Relaxed crystal structures

LiNi2Al5 (I4/mmm), relaxed in r2SCAN:
{"group": "I4/mmm", "cell": {"a": 3.901, "c": 14.621}, "sites": [["Li", "2a", 0, 0, 0], ["Al", "2b", 0, 0, 0.5], ["Ni", "4e", 0, 0, 0.2426], ["Al", "8g", 0, 0.5, 0.1441]]}

Mg2Ni2Ga3Al (Cm), relaxed in r2SCAN:
{"group": "Cm", "cell": {"a": 9.057, "b": 3.888, "c": 6.948, "beta": 90.36}, "sites": [["Mg", "2a", 0.06, 0, 0.25], ["Mg", "2a", 0.9313, 0, 0.7453], ["Ni", "2a", 0.7768, 0, 0.247], ["Ni", "2a", 0.2166, 0, 0.7439], ["Al", "2a", 0.3441, 0, 0.0528], ["Ga", "2a", 0.643, 0, 0.5526], ["Ga", "2a", 0.3505, 0, 0.4407], ["Ga", "2a", 0.6419, 0, 0.9425]]}

Mg2CoCuAl4 (Amm2), relaxed in r2SCAN:
{"group": "Amm2", "cell": {"a": 7.113, "b": 3.895, "c": 9.135}, "sites": [["Mg", "2a", 0, 0, 0.062], ["Mg", "2b", 0.5, 0, 0.9399], ["Co", "2a", 0, 0, 0.7786], ["Cu", "2b", 0.5, 0, 0.2253], ["Al", "4c", 0.1861, 0, 0.3522], ["Al", "4c", 0.2991, 0, 0.6537]]}

Li4Ni5Al9 (P-3m1), relaxed in PBEsol:
{"group": "P-3m1", "cell": {"a": 4.109, "c": 15.123}, "sites": [["Al", "1a", 0, 0, 0], ["Ni", "2d", "1/3", "2/3", 0.0545], ["Al", "2d", "1/3", "2/3", 0.891], ["Li", "2c", 0, 0, 0.1687], ["Al", "2d", "1/3", "2/3", 0.2214], ["Ni", "2d", "1/3", "2/3", 0.7238], ["Al", "2c", 0, 0, 0.3334], ["Li", "2d", "1/3", "2/3", 0.3886], ["Al", "2d", "1/3", "2/3", 0.5558], ["Ni", "1b", 0, 0, 0.5]]}

Li3CoNi3Al7 (R3m), relaxed in PBEsol:
{"group": "R3m", "cell": {"a": 4.099, "c": 35.202}, "sites": [["Al", "3a", 0, 0, 0], ["Li", "3a", 0, 0, 0.0706], ["Al", "3a", 0, 0, 0.1414], ["Ni", "3a", 0, 0, 0.2135], ["Al", "3a", 0, 0, 0.2856], ["Co", "3a", 0, 0, 0.3547], ["Al", "3a", 0, 0, 0.4259], ["Li", "3a", 0, 0, 0.4983], ["Al", "3a", 0, 0, 0.5704], ["Ni", "3a", 0, 0, 0.642], ["Al", "3a", 0, 0, 0.7117], ["Ni", "3a", 0, 0, 0.7845], ["Al", "3a", 0, 0, 0.856], ["Li", "3a", 0, 0, 0.9269]]}

Li3CoNi3Al7 (R3m), relaxed in r2SCAN:
{"group": "R3m", "cell": {"a": 4.102, "c": 35.232}, "sites": [["Al", "3a", 0, 0, 0], ["Li", "3a", 0, 0, 0.0706], ["Al", "3a", 0, 0, 0.1414], ["Ni", "3a", 0, 0, 0.2135], ["Al", "3a", 0, 0, 0.2855], ["Co", "3a", 0, 0, 0.3545], ["Al", "3a", 0, 0, 0.4258], ["Li", "3a", 0, 0, 0.4983], ["Al", "3a", 0, 0, 0.5704], ["Ni", "3a", 0, 0, 0.6421], ["Al", "3a", 0, 0, 0.7117], ["Ni", "3a", 0, 0, 0.7845], ["Al", "3a", 0, 0, 0.856], ["Li", "3a", 0, 0, 0.9269]]}

Li3Ni4BeAl6 (R-3m), relaxed in r2SCAN:
{"group": "R-3m", "cell": {"a": 4.066, "c": 34.889}, "sites": [["Be", "3a", 0, 0, 0], ["Li", "6c", 0, 0, 0.0691], ["Al", "6c", 0, 0, 0.1421], ["Ni", "6c", 0, 0, 0.2151], ["Al", "6c", 0, 0, 0.288], ["Ni", "6c", 0, 0, 0.3556], ["Al", "6c", 0, 0, 0.4275], ["Li", "3b", 0, 0, 0.5]]}

Li3CoNi3Al7 (R3m), relaxed in r2SCAN:
{"group": "R3m", "cell": {"a": 4.103, "c": 70.451}, "sites": [["Al", "3a", 0, 0, 0], ["Co", "3a", 0, 0, 0.0338], ["Al", "3a", 0, 0, 0.0692], ["Li", "3a", 0, 0, 0.1053], ["Al", "3a", 0, 0, 0.1413], ["Ni", "3a", 0, 0, 0.1773], ["Al", "3a", 0, 0, 0.2133], ["Li", "3a", 0, 0, 0.2492], ["Al", "3a", 0, 0, 0.285], ["Ni", "3a", 0, 0, 0.3209], ["Al", "3a", 0, 0, 0.3556], ["Li", "3a", 0, 0, 0.3912], ["Al", "3a", 0, 0, 0.4268], ["Ni", "3a", 0, 0, 0.4628], ["Al", "3a", 0, 0, 0.4987], ["Li", "3a", 0, 0, 0.5347], ["Al", "3a", 0, 0, 0.5705], ["Ni", "3a", 0, 0, 0.6066], ["Al", "3a", 0, 0, 0.6425], ["Co", "3a", 0, 0, 0.6771], ["Al", "3a", 0, 0, 0.7118], ["Ni", "3a", 0, 0, 0.7485], ["Al", "3a", 0, 0, 0.7843], ["Li", "3a", 0, 0, 0.8201], ["Al", "3a", 0, 0, 0.856], ["Ni", "3a", 0, 0, 0.8919], ["Al", "3a", 0, 0, 0.9277], ["Li", "3a", 0, 0, 0.9632]]}

Li3CoNi3Al7 (R-3), relaxed in r2SCAN:
{"group": "R-3", "cell": {"a": 10.875, "c": 10.067}, "sites": [["Co", "3a", 0, 0, 0], ["Co", "3b", 0, 0, 0.5], ["Ni", "18f", 0.1428, 0.4297, 0.0004], ["Li", "18f", 0.1414, 0.4287, 0.5006], ["Al", "6c", 0, 0, 0.2505], ["Al", "18f", 0.1453, 0.4315, 0.2491], ["Al", "18f", 0.1444, 0.4312, 0.7494]]}
